Relaxed point defects in MnP4 (C2/c)

Each is one defect in a periodic cell, named by the atoms that it adds and removes. Nearby atoms may have rearranged, and its site needn't be the most stable one. Unless it was free, the lattice is the bulk crystal's, which may come from another functional.

One P vacancy (Mn24P95, atomic moments summing to 1 μB), loosely relaxed in r2SCAN:
119
Lattice="5.2374 -7.6261 0.0014 5.2374 7.6261 0.0014 -1.8409 0 21.6801" pbc="T T T"
P 5.928 -3.385 0.786
P 0.714 -0.842 0.826
P 5.958 1.691 0.811
P 2.787 -3.494 1.061
P 8.037 -0.96 1.07
P 2.731 1.622 1.214
Mn 4.325 -1.914 1.51
Mn 4.309 3.163 1.549
P 5.936 -0.386 1.617
Mn 9.496 0.544 1.555
P 5.93 4.699 1.629
P 7.858 -3.019 1.792
P 2.676 -0.436 1.846
P 7.906 2.087 1.821
P 1.442 2.491 3.466
P 4.661 -2.471 3.663
P 6.61 0.028 3.671
P 9.888 0.072 3.717
P 4.656 2.613 3.689
P 6.614 5.119 3.678
Mn 8.233 1.511 3.917
Mn 2.991 4.036 3.888
Mn 2.985 -1.042 3.952
P 4.603 -4.591 4.231
P 4.543 0.511 4.348
P 4.541 5.6 4.348
P 6.643 -1.949 4.639
P 1.431 0.623 4.639
P 6.648 3.155 4.663
P 2.928 3.15 6.144
P 2.935 -1.931 6.17
P 8.175 0.613 6.165
P 5.052 -4.552 6.437
P 5.037 0.53 6.51
P 5.036 5.61 6.511
Mn 6.596 -1.019 6.899
Mn 1.364 1.526 6.889
Mn 6.596 4.065 6.906
P 2.976 -5.038 7.141
P 4.927 -2.465 7.134
P -0.311 0.087 7.142
P 4.919 2.629 7.146
P 2.961 0.038 7.168
P 2.958 5.118 7.161
P 1.647 -3.024 9.03
P 6.885 -0.481 9.026
P 1.649 2.061 9.021
P 3.64 -5.493 9.207
P 3.632 -0.416 9.224
P 3.629 4.667 9.221
Mn 5.232 -1.961 9.306
Mn -0.005 0.588 9.304
Mn 5.23 3.128 9.309
P 6.764 -3.525 9.771
P 1.527 -0.98 9.771
P 6.768 1.564 9.763
P 3.595 -3.422 10.043
P 8.831 -0.879 10.043
P 3.594 1.662 10.045
P 5.054 -1.677 11.636
P -0.183 0.866 11.633
P 5.054 3.406 11.636
P 1.883 -1.576 11.91
P 7.123 0.967 11.907
P 1.883 3.507 11.909
Mn 3.416 -3.142 12.372
Mn 8.655 -0.6 12.372
Mn 3.416 1.942 12.372
P 5.015 -4.684 12.459
P 5.016 0.401 12.458
P 5.016 5.484 12.459
P 7.001 -2.075 12.651
P 1.762 0.467 12.651
P 7.001 3.008 12.653
P 5.682 -5.135 14.519
P 3.723 -2.639 14.538
P 5.683 -0.051 14.52
P 8.961 -0.098 14.537
P 3.724 2.444 14.536
P 5.683 5.033 14.518
Mn 2.05 -4.079 14.779
Mn 7.288 -1.536 14.778
Mn 2.05 1.007 14.778
P 3.607 -5.627 15.185
P 3.605 -0.54 15.189
P 3.608 4.542 15.182
P 5.71 -3.167 15.521
P 0.474 -0.624 15.518
P 5.711 1.916 15.522
P 1.991 -3.16 17.024
P 7.23 -0.621 17.031
P 1.99 1.922 17.026
P 4.096 -5.612 17.357
P 4.09 -0.521 17.362
P 4.095 4.556 17.353
Mn 5.651 -4.063 17.76
Mn 0.408 -1.514 17.761
Mn 5.651 1.026 17.77
P 2.025 -5.122 18.032
P 3.982 -2.621 17.996
P -1.258 -0.079 18.015
P 2.006 -0.028 18.043
P 3.979 2.459 18.009
P 2.024 5.043 18.026
P 0.704 -2.046 19.888
P 5.951 0.497 19.9
P 0.684 3.034 19.905
P 2.7 -4.65 20.085
P 2.667 0.447 20.103
P 2.692 5.511 20.077
Mn 4.291 -3.097 20.157
Mn -0.942 -0.575 20.188
Mn 4.285 1.965 20.177
P 5.829 -1.549 20.618
P 5.829 3.535 20.621
P 0.543 1.021 20.716
P 2.656 -1.635 20.892
P 7.907 0.912 20.942
P 2.635 3.438 20.905

One P vacancy (Mn24P95, charge +1), relaxed in HSE06:
119
Lattice="5.2374 -7.6261 0.0014 5.2374 7.6261 0.0014 -1.8409 0 21.6801" pbc="T T T"
P 5.948 -3.162 0.7
P 0.729 -0.841 0.823
P 5.968 1.689 0.816
P 2.779 -3.507 1.059
P 8.035 -0.95 1.069
P 2.771 1.614 1.168
Mn 4.336 -1.937 1.511
Mn 4.3 3.16 1.542
P 5.943 -0.38 1.628
Mn 9.525 0.571 1.574
P 5.938 4.704 1.622
P 7.882 -3.014 1.802
P 2.666 -0.437 1.847
P 7.903 2.084 1.831
P 1.422 2.501 3.497
P 4.675 -2.468 3.679
P 6.619 0.025 3.679
P 9.898 0.075 3.727
P 4.662 2.618 3.694
P 6.614 5.11 3.673
Mn 3.005 -1.053 3.924
Mn 8.239 1.508 3.919
Mn 2.992 4.03 3.878
P 4.606 -4.588 4.251
P 4.56 0.516 4.346
P 4.554 5.601 4.351
P 1.422 0.619 4.638
P 6.638 -1.944 4.653
P 6.64 3.156 4.667
P 2.935 -1.927 6.174
P 8.176 0.617 6.173
P 2.931 3.152 6.151
P 5.029 -4.548 6.452
P 5.019 0.534 6.514
P 5.019 5.615 6.516
Mn 6.582 -1.027 6.899
Mn 1.351 1.522 6.89
Mn 6.585 4.06 6.905
P 4.909 -2.459 7.136
P -0.328 0.094 7.142
P 4.904 2.636 7.144
P 2.968 -5.043 7.152
P 2.956 0.036 7.17
P 2.953 5.114 7.166
P 1.651 -3.031 9.03
P 6.887 -0.489 9.026
P 1.652 2.055 9.022
P 3.632 -5.493 9.212
P 3.625 -0.415 9.223
P 3.622 4.668 9.221
Mn 5.233 -1.961 9.299
Mn -0.002 0.587 9.298
Mn 5.232 3.128 9.302
P 6.77 -3.532 9.771
P 1.534 -0.987 9.771
P 6.774 1.557 9.764
P 3.588 -3.425 10.038
P 8.824 -0.881 10.036
P 3.587 1.66 10.038
P 5.059 -1.676 11.64
P -0.179 0.867 11.639
P 5.059 3.408 11.641
P 1.874 -1.571 11.909
P 7.112 0.972 11.906
P 1.874 3.512 11.908
Mn 3.412 -3.142 12.375
Mn 8.65 -0.6 12.374
Mn 3.412 1.941 12.375
P 5.019 -4.686 12.458
P 5.02 0.398 12.457
P 5.019 5.482 12.456
P 6.995 -2.071 12.65
P 1.757 0.472 12.649
P 6.995 3.013 12.651
P 5.686 -5.137 14.512
P 3.735 -2.648 14.535
P 5.687 -0.053 14.514
P 8.975 -0.108 14.535
P 3.738 2.434 14.534
P 5.687 5.032 14.511
Mn 2.061 -4.077 14.776
Mn 7.299 -1.535 14.777
Mn 2.06 1.009 14.777
P 3.624 -5.636 15.178
P 3.622 -0.549 15.182
P 3.624 4.532 15.175
P 5.706 -3.175 15.51
P 0.467 -0.634 15.51
P 5.706 1.908 15.513
P 1.991 -3.17 17.02
P 7.232 -0.629 17.024
P 1.995 1.912 17.021
P 4.075 4.545 17.348
P 4.075 -5.624 17.354
P 4.07 -0.529 17.361
Mn 5.634 -4.058 17.777
Mn 0.396 -1.516 17.766
Mn 5.635 1.029 17.775
P 2.019 -5.122 18.023
P 3.969 -2.633 17.979
P -1.274 -0.094 18.003
P 2.002 -0.031 18.037
P 3.964 2.448 18.002
P 2.019 5.045 18.024
P 0.69 -2.057 19.878
P 5.962 0.505 19.894
P 0.701 3.034 19.897
P 2.683 -4.664 20.074
P 2.664 0.438 20.093
P 2.694 5.504 20.071
Mn 4.29 -3.108 20.185
Mn -0.94 -0.578 20.177
Mn 4.288 1.956 20.178
P 5.851 -1.54 20.617
P 5.831 3.527 20.62
P 0.557 1.017 20.698
P 2.617 -1.641 20.872
P 7.906 0.91 20.924
P 2.637 3.435 20.893

One P vacancy (Mn24P95, atomic moments summing to 0.8 μB), relaxed in HSE06:
119
Lattice="5.2374 -7.6261 0.0014 5.2374 7.6261 0.0014 -1.8409 0 21.6801" pbc="T T T"
P 5.938 -3.503 0.829
P 6.013 1.68 0.84
P 0.788 -0.865 0.862
P 2.807 -3.518 1.043
P 8.067 -0.973 1.073
P 2.782 1.606 1.111
Mn 4.376 -1.941 1.458
Mn 9.568 0.553 1.494
Mn 4.356 3.169 1.495
P 5.987 -0.378 1.616
P 5.965 4.71 1.626
P 7.851 -3.014 1.766
P 7.932 2.107 1.837
P 2.698 -0.389 1.854
P 6.568 -5.087 3.446
P 1.382 -2.463 3.673
P 4.642 -2.427 3.691
P 6.603 0.074 3.675
P 9.904 0.147 3.733
P 4.649 2.655 3.711
Mn 2.966 -0.967 3.992
Mn 8.203 1.575 3.982
Mn 2.944 4.096 3.976
P 4.599 -4.53 4.28
P 4.544 0.569 4.348
P 4.579 5.694 4.339
P 6.588 -1.884 4.639
P 1.4 0.706 4.642
P 6.616 3.21 4.654
P 2.967 -1.888 6.185
P 8.198 0.66 6.181
P 2.947 3.173 6.205
P 5.04 -4.513 6.468
P 5.031 0.572 6.509
P 5.031 5.649 6.509
Mn 6.614 -0.97 6.847
Mn 1.375 1.564 6.861
Mn 6.612 4.118 6.851
P 4.925 -2.436 7.133
P -0.32 0.115 7.131
P 4.923 2.655 7.141
P 2.98 -5.013 7.154
P 2.967 0.059 7.169
P 2.963 5.145 7.164
P 1.619 -3.014 9.026
P 6.856 -0.472 9.024
P 1.618 2.068 9.03
P 3.589 -5.502 9.22
P 3.588 -0.42 9.232
P 3.583 4.664 9.23
Mn 5.186 -1.974 9.376
Mn -0.052 0.568 9.367
Mn 5.183 3.116 9.371
P 6.737 -3.537 9.786
P 1.501 -0.994 9.781
P 6.74 1.55 9.776
P 3.535 -3.45 10.013
P 8.771 -0.905 10.013
P 3.536 1.635 10.018
P 5.118 -1.655 11.673
P -0.121 0.887 11.663
P 5.117 3.428 11.669
P 1.912 -1.569 11.906
P 7.152 0.974 11.903
P 1.914 3.517 11.908
Mn 3.466 -3.133 12.308
Mn 8.705 -0.591 12.309
Mn 3.467 1.953 12.308
P 5.063 -4.686 12.458
P 5.067 0.401 12.458
P 5.063 5.481 12.457
P 7.033 -2.088 12.661
P 1.794 0.453 12.656
P 7.032 2.994 12.657
P 5.678 -5.164 14.523
P 3.726 -2.674 14.547
P 5.68 -0.079 14.524
P 8.964 -0.132 14.549
P 3.727 2.41 14.546
P 5.678 5.003 14.522
Mn 2.034 -4.133 14.829
Mn 7.272 -1.59 14.836
Mn 2.036 0.956 14.826
P 3.615 -5.674 15.187
P 3.616 -0.587 15.184
P 3.615 4.494 15.187
P 5.684 -3.211 15.502
P 0.449 -0.667 15.492
P 5.683 1.872 15.502
P 2.041 -3.215 17.031
P 7.275 -0.668 17.048
P 2.033 1.87 17.034
P 4.103 -0.578 17.346
P 4.104 -5.668 17.352
P 4.102 4.503 17.351
Mn 5.687 -4.127 17.699
Mn 0.448 -1.584 17.688
Mn 5.682 0.964 17.704
P 2.044 -5.158 18.019
P 3.999 -2.662 17.981
P -1.238 -0.124 17.995
P 2.038 -0.073 18.017
P 3.989 2.419 17.99
P 2.041 5.01 18.024
P 0.668 -2.051 19.879
P 5.913 0.486 19.893
P 0.657 3.019 19.891
P 2.654 -4.638 20.075
P 2.625 0.439 20.074
P 2.64 5.517 20.088
Mn 4.24 -3.078 20.212
Mn 4.234 1.983 20.235
Mn -1.008 -0.548 20.27
P 5.786 -1.543 20.63
P 5.795 3.547 20.612
P 0.551 1.017 20.691
P 2.598 -1.613 20.846
P 7.828 0.946 20.883
P 2.576 3.462 20.874

One P vacancy (Mn24P95, charge -1, atomic moments summing to 1.8 μB), relaxed in HSE06:
119
Lattice="5.2374 -7.6261 0.0014 5.2374 7.6261 0.0014 -1.8409 0 21.6801" pbc="T T T"
P 5.959 -3.468 0.843
P 6.009 1.675 0.839
P 0.781 -0.859 0.858
P 2.811 -3.512 1.06
P 8.064 -0.974 1.074
P 2.779 1.605 1.104
Mn 4.375 -1.943 1.461
Mn 9.563 0.554 1.52
Mn 4.354 3.161 1.489
P 5.981 -0.384 1.614
P 5.965 4.712 1.628
P 7.862 -2.999 1.811
P 2.702 -0.397 1.84
P 7.926 2.104 1.834
P 6.557 -5.087 3.43
P 4.635 -2.433 3.695
P 6.592 0.064 3.678
P 9.881 0.104 3.746
P 4.635 2.662 3.705
P 6.59 5.164 3.686
Mn 2.943 4.098 3.949
Mn 2.953 -0.968 3.988
Mn 8.195 1.562 3.974
P 4.592 -4.541 4.269
P 4.532 0.571 4.339
P 4.511 5.632 4.337
P 6.599 -1.903 4.628
P 1.371 0.702 4.629
P 6.609 3.2 4.641
P 2.935 3.189 6.144
P 2.956 -1.89 6.179
P 8.196 0.655 6.172
P 5.034 -4.51 6.459
P 5.025 0.578 6.498
P 5.02 5.655 6.494
Mn 6.605 -0.967 6.845
Mn 1.371 1.571 6.86
Mn 6.604 4.115 6.853
P 2.972 -5.015 7.137
P 4.915 -2.432 7.127
P -0.322 0.115 7.123
P 4.898 2.664 7.126
P 2.955 5.139 7.143
P 2.96 0.063 7.151
P 1.609 -3.01 9.018
P 6.847 -0.474 9.018
P 1.614 2.074 9.023
P 3.582 -5.503 9.202
P 3.582 -0.415 9.218
P 3.577 4.667 9.209
Mn 5.17 -1.979 9.386
Mn -0.059 0.571 9.365
Mn 5.176 3.115 9.365
P 6.735 -3.534 9.781
P 1.496 -0.988 9.77
P 6.735 1.551 9.765
P 3.519 -3.458 10.003
P 8.764 -0.906 10.005
P 3.53 1.638 10.016
P 5.121 -1.642 11.672
P -0.124 0.893 11.655
P 5.113 3.434 11.659
P 1.904 -1.565 11.894
P 7.144 0.98 11.894
P 1.906 3.519 11.903
Mn 3.469 -3.123 12.295
Mn 8.702 -0.583 12.306
Mn 3.465 1.959 12.313
P 5.06 -4.682 12.456
P 5.063 0.408 12.462
P 5.059 5.486 12.457
P 1.791 0.457 12.648
P 7.032 -2.085 12.658
P 7.029 3 12.654
P 5.677 -5.161 14.522
P 3.728 -2.673 14.542
P 5.682 -0.075 14.526
P 8.97 -0.128 14.545
P 3.732 2.413 14.547
P 5.678 5.007 14.524
Mn 2.034 -4.13 14.828
Mn 7.276 -1.584 14.832
Mn 2.038 0.957 14.819
P 3.616 -5.673 15.188
P 3.619 -0.587 15.182
P 3.617 4.496 15.188
P 5.687 -3.208 15.501
P 0.453 -0.665 15.498
P 5.688 1.875 15.509
P 2.041 -3.213 17.037
P 7.278 -0.667 17.046
P 2.039 1.871 17.032
P 4.111 -0.581 17.346
P 4.11 -5.666 17.353
P 4.109 4.505 17.352
Mn 5.693 -4.125 17.696
Mn 0.453 -1.58 17.697
Mn 5.691 0.965 17.709
P 2.051 -5.156 18.027
P 4.003 -2.662 17.984
P -1.237 -0.121 17.998
P 2.05 -0.073 18.017
P 3.996 2.421 17.99
P 2.048 5.01 18.023
P 0.686 -2.062 19.887
P 5.933 0.482 19.904
P 0.673 3.014 19.888
P 2.67 -4.647 20.088
P 2.64 0.435 20.073
P 2.654 5.515 20.086
Mn 4.25 -3.087 20.207
Mn -0.984 -0.558 20.247
Mn 4.246 1.981 20.229
P 5.802 -1.549 20.636
P 5.812 3.539 20.629
P 0.572 1.012 20.69
P 2.615 -1.619 20.854
P 7.854 0.936 20.906
P 2.587 3.461 20.875

One P vacancy (Mn24P95, charge -2, atomic moments summing to 1 μB), relaxed in HSE06:
119
Lattice="5.2374 -7.6261 0.0014 5.2374 7.6261 0.0014 -1.8409 0 21.6801" pbc="T T T"
P 5.945 -3.549 0.818
P 6.015 1.664 0.847
P 0.785 -0.854 0.864
P 2.831 -3.491 1.072
P 8.059 -0.98 1.087
P 2.746 1.615 1.1
Mn 4.365 -1.931 1.455
Mn 9.563 0.562 1.529
Mn 4.346 3.154 1.485
P 5.969 -0.406 1.613
P 5.975 4.712 1.622
P 7.839 -3.012 1.794
P 2.72 -0.402 1.823
P 7.937 2.107 1.828
P 6.565 -5.098 3.446
P 4.64 -2.437 3.679
P 6.597 0.066 3.67
P 4.631 2.664 3.707
P 6.592 5.169 3.681
P 9.896 0.112 3.752
Mn 2.958 -0.969 3.988
Mn 8.204 1.564 3.975
Mn 2.946 4.108 3.962
P 4.617 -4.544 4.269
P 4.535 0.571 4.334
P 4.512 5.638 4.331
P 6.598 -1.9 4.623
P 6.614 3.201 4.631
P 1.383 0.707 4.653
P 2.937 3.184 6.147
P 2.967 -1.89 6.17
P 8.199 0.657 6.168
P 5.034 -4.517 6.466
P 5.028 0.579 6.496
P 5.022 5.655 6.49
Mn 6.609 -0.968 6.849
Mn 1.368 1.561 6.879
Mn 6.611 4.118 6.85
P 2.974 -5.015 7.139
P 4.92 -2.435 7.131
P -0.324 0.113 7.131
P 4.904 2.665 7.129
P 2.959 5.135 7.141
P 2.962 0.06 7.15
P 1.606 -3.014 9.018
P 6.849 -0.474 9.021
P 1.61 2.074 9.028
P 3.579 -5.504 9.203
P 3.582 -0.421 9.215
P 3.577 4.667 9.213
Mn 5.172 -1.98 9.391
Mn -0.061 0.568 9.371
Mn 5.169 3.106 9.388
P 6.736 -3.534 9.782
P 1.495 -0.992 9.771
P 6.736 1.549 9.771
P 3.518 -3.459 10.004
P 8.765 -0.907 10.012
P 3.521 1.628 10.013
P 5.122 -1.642 11.674
P -0.122 0.893 11.658
P 5.122 3.441 11.671
P 1.906 -1.563 11.896
P 7.146 0.979 11.899
P 1.908 3.522 11.903
Mn 3.471 -3.122 12.296
Mn 8.705 -0.582 12.313
Mn 3.472 1.964 12.304
P 5.062 -4.682 12.459
P 5.066 0.408 12.464
P 5.062 5.489 12.465
P 7.033 -2.085 12.662
P 1.793 0.458 12.653
P 7.033 2.998 12.659
P 5.676 -5.158 14.527
P 3.728 -2.671 14.545
P 5.679 -0.073 14.528
P 3.729 2.413 14.549
P 5.677 5.009 14.532
P 8.969 -0.127 14.552
Mn 2.032 -4.129 14.831
Mn 7.273 -1.583 14.834
Mn 2.034 0.957 14.824
P 3.614 -5.672 15.195
P 3.617 -0.586 15.185
P 3.614 4.496 15.195
P 5.686 -3.207 15.507
P 0.45 -0.664 15.507
P 5.684 1.876 15.512
P 2.038 -3.212 17.04
P 2.038 1.871 17.04
P 7.276 -0.668 17.051
P 4.109 -0.579 17.347
P 4.107 -5.663 17.359
P 4.106 4.505 17.359
Mn 5.691 -4.124 17.693
Mn 0.449 -1.579 17.699
Mn 5.691 0.965 17.709
P 2.049 -5.153 18.036
P 4.002 -2.658 17.981
P -1.24 -0.118 18.003
P 2.051 -0.074 18.023
P 3.996 2.422 17.996
P 2.045 5.011 18.033
P 0.687 -2.058 19.89
P 5.939 0.484 19.907
P 0.669 3.016 19.886
P 2.673 -4.638 20.095
P 2.638 0.437 20.076
P 2.65 5.516 20.096
Mn 4.251 -3.072 20.194
Mn -0.99 -0.556 20.247
Mn 4.248 1.983 20.234
P 5.799 -1.546 20.648
P 5.814 3.546 20.643
P 0.575 1.012 20.688
P 2.615 -1.617 20.865
P 7.856 0.945 20.916
P 2.582 3.457 20.876

One P vacancy (Mn24P95, charge -3), relaxed in HSE06:
119
Lattice="5.2374 -7.6261 0.0014 5.2374 7.6261 0.0014 -1.8409 0 21.6801" pbc="T T T"
P 5.883 -3.525 0.795
P 0.753 -0.841 0.837
P 5.954 1.686 0.818
P 2.797 -3.487 1.093
P 8.021 -0.99 1.092
P 2.639 1.624 1.074
Mn 4.313 -1.903 1.527
Mn 4.334 3.178 1.53
P 5.926 -0.399 1.607
Mn 9.512 0.563 1.581
P 5.923 4.702 1.621
P 7.82 -3.057 1.768
P 2.717 -0.408 1.778
P 7.904 2.08 1.815
P 6.544 -5.116 3.439
P 4.64 -2.456 3.654
P 6.595 0.048 3.658
P 9.885 0.089 3.742
P 4.639 2.654 3.671
P 6.596 5.161 3.662
Mn 2.972 -1 3.946
Mn 8.211 1.523 3.939
Mn 2.96 4.061 3.92
P 4.611 -4.57 4.268
P 4.534 0.548 4.322
P 4.512 5.603 4.326
P 6.609 -1.926 4.626
P 1.391 0.682 4.647
P 6.62 3.19 4.642
P 2.921 -1.904 6.149
P 2.89 3.164 6.124
P 8.155 0.635 6.159
P 4.999 -4.537 6.478
P 4.996 0.554 6.494
P 4.99 5.629 6.493
Mn 6.559 -1.013 6.919
Mn 1.321 1.524 6.942
Mn 6.557 4.074 6.921
P 4.888 -2.442 7.135
P -0.345 0.106 7.133
P 4.874 2.655 7.13
P 2.946 -5.031 7.16
P 2.935 0.049 7.163
P 2.93 5.117 7.157
P 1.64 -3.016 9.024
P 6.876 -0.475 9.024
P 1.638 2.068 9.027
P 3.612 -5.487 9.211
P 3.613 -0.398 9.218
P 3.606 4.682 9.214
Mn 5.221 -1.945 9.316
Mn -0.021 0.592 9.319
Mn 5.217 3.14 9.313
P 6.759 -3.52 9.776
P 1.524 -0.976 9.769
P 6.763 1.567 9.767
P 3.578 -3.416 10.034
P 8.814 -0.873 10.034
P 3.575 1.671 10.04
P 5.057 -1.678 11.639
P -0.18 0.863 11.635
P 5.057 3.407 11.638
P 1.875 -1.572 11.904
P 7.11 0.971 11.902
P 1.874 3.514 11.908
Mn 3.413 -3.149 12.376
Mn 8.65 -0.605 12.378
Mn 3.414 1.94 12.379
P 5.022 -4.694 12.46
P 5.024 0.395 12.46
P 5.023 5.478 12.46
P 6.992 -2.074 12.656
P 1.756 0.469 12.652
P 6.992 3.01 12.652
P 5.694 -5.137 14.513
P 3.748 -2.657 14.537
P 5.698 -0.052 14.509
P 8.985 -0.113 14.54
P 3.748 2.429 14.543
P 5.694 5.031 14.514
Mn 2.069 -4.08 14.765
Mn 7.311 -1.537 14.769
Mn 2.074 1.006 14.764
P 3.634 -5.642 15.187
P 3.64 -0.555 15.175
P 3.635 4.528 15.19
P 5.718 -3.184 15.524
P 0.48 -0.641 15.524
P 5.719 1.9 15.529
P 2.019 -3.184 17.032
P 7.256 -0.64 17.04
P 2.016 1.9 17.034
P 4.101 -0.545 17.342
P 4.101 -5.626 17.357
P 4.098 4.542 17.361
Mn 5.672 -4.075 17.727
Mn 0.427 -1.531 17.748
Mn 5.669 1.016 17.757
P 2.047 -5.131 18.05
P 3.993 -2.636 17.999
P -1.246 -0.099 18.014
P 2.052 -0.058 18.03
P 3.991 2.442 18.008
P 2.036 5.03 18.036
P 0.749 -2.05 19.898
P 5.993 0.495 19.911
P 0.713 3.016 19.889
P 2.738 -4.656 20.101
Mn 4.325 -3.099 20.106
P 2.702 0.412 20.057
P 2.703 5.495 20.084
Mn -0.916 -0.597 20.153
Mn 4.327 1.956 20.152
P 5.846 -1.556 20.635
P 5.872 3.533 20.644
P 0.644 0.987 20.674
P 2.705 -1.66 20.908
P 7.941 0.905 20.941
P 2.652 3.419 20.896

One interstitial H atom (HMn24P96, charge +1), loosely relaxed in r2SCAN:
121
Lattice="5.2374 -7.6261 0.0014 5.2374 7.6261 0.0014 -1.8409 0 21.6801" pbc="T T T"
P 5.969 -3.399 0.821
P 0.731 -0.868 0.809
P 5.968 1.669 0.812
P 2.79 -3.507 1.081
P 8.046 -0.956 1.113
P 2.796 1.583 1.074
Mn 4.327 -1.938 1.527
Mn 9.571 0.61 1.531
Mn 4.329 3.147 1.526
P 5.935 -5.481 1.626
P 5.931 -0.399 1.635
P 5.93 4.684 1.63
P 7.927 -3.002 1.826
P 2.678 -0.459 1.819
P 7.918 2.079 1.821
P 6.605 -5.023 3.68
P 4.644 -2.439 3.702
P 6.605 0.059 3.685
P 9.883 0.105 3.701
P 4.646 2.645 3.698
P 6.605 5.142 3.68
Mn 2.977 -1.004 3.934
Mn 8.214 1.538 3.939
Mn 2.978 4.079 3.938
P 4.532 -4.538 4.347
P 4.532 0.546 4.347
P 4.534 5.631 4.347
P 6.635 -1.906 4.679
P 1.398 0.638 4.674
P 6.636 3.179 4.677
P 2.919 -1.909 6.177
P 8.157 0.633 6.179
P 2.92 3.175 6.178
P 5.023 -4.534 6.513
P 5.023 0.55 6.514
P 5.024 5.634 6.514
Mn 6.581 -1 6.912
Mn 1.344 1.543 6.909
Mn 6.581 4.085 6.912
P 2.949 -5.027 7.175
P 4.908 -2.438 7.154
P -0.329 0.105 7.153
P 2.948 0.057 7.174
P 4.908 2.647 7.155
P 2.949 5.142 7.176
P 1.637 -3.01 9.036
P 6.875 -0.468 9.037
P 1.638 2.074 9.035
P 3.622 -5.485 9.229
P 3.621 -0.401 9.229
P 3.622 4.682 9.229
Mn 5.221 -1.943 9.314
Mn -0.016 0.599 9.313
Mn 5.221 3.141 9.315
P 6.755 -3.51 9.774
P 1.518 -0.968 9.772
P 6.756 1.574 9.774
P 3.586 -3.41 10.045
P 8.823 -0.867 10.047
P 3.585 1.674 10.046
P 5.049 -1.675 11.633
P -0.189 0.867 11.632
P 5.048 3.409 11.634
P 1.879 -1.573 11.906
P 7.117 0.969 11.908
P 1.879 3.511 11.907
Mn 3.412 -3.142 12.372
Mn 8.651 -0.599 12.374
P 5.014 0.402 12.45
Mn 3.413 1.943 12.373
P 5.012 -4.683 12.452
P 5.012 5.486 12.452
P 6.997 -2.074 12.646
P 1.759 0.468 12.644
P 6.995 3.01 12.646
P 5.683 -5.144 14.506
P 3.726 -2.647 14.521
P 5.687 -0.057 14.503
P 8.964 -0.105 14.53
P 3.725 2.438 14.528
P 5.683 5.027 14.504
Mn 2.05 -4.085 14.778
Mn 7.29 -1.543 14.778
Mn 2.051 1.001 14.774
P 3.609 -5.634 15.173
P 3.607 -0.548 15.154
P 3.61 4.534 15.172
P 5.725 -3.173 15.49
P 0.477 -0.634 15.505
P 5.713 1.905 15.507
P 1.967 -3.195 16.992
P 7.24 -0.637 17.009
P 2.006 1.898 17.004
P 4.104 -5.635 17.342
P 4.097 -0.539 17.307
P 4.103 4.535 17.34
Mn 0.423 -1.542 17.749
Mn 5.657 -4.074 17.756
Mn 5.66 0.995 17.759
P 3.989 -2.682 17.892
P 2.03 -5.146 18.014
P -1.246 -0.105 17.993
P 2.029 -0.065 18.013
P 3.993 2.436 17.998
P 2.036 5.034 18.014
H 4.269 -1.736 19.445
P 0.704 -2.082 19.872
P 5.966 0.47 19.887
P 0.734 3.021 19.86
P 2.688 -4.666 20.064
Mn 4.312 -3.059 20.143
P 2.692 0.414 20.067
P 2.732 5.484 20.066
Mn -0.928 -0.596 20.159
Mn 4.305 1.934 20.165
P 0.593 0.981 20.623
P 5.831 3.509 20.631
P 5.906 -1.565 20.677
P 2.617 -1.655 20.927
P 7.916 0.882 20.896
P 2.676 3.417 20.894
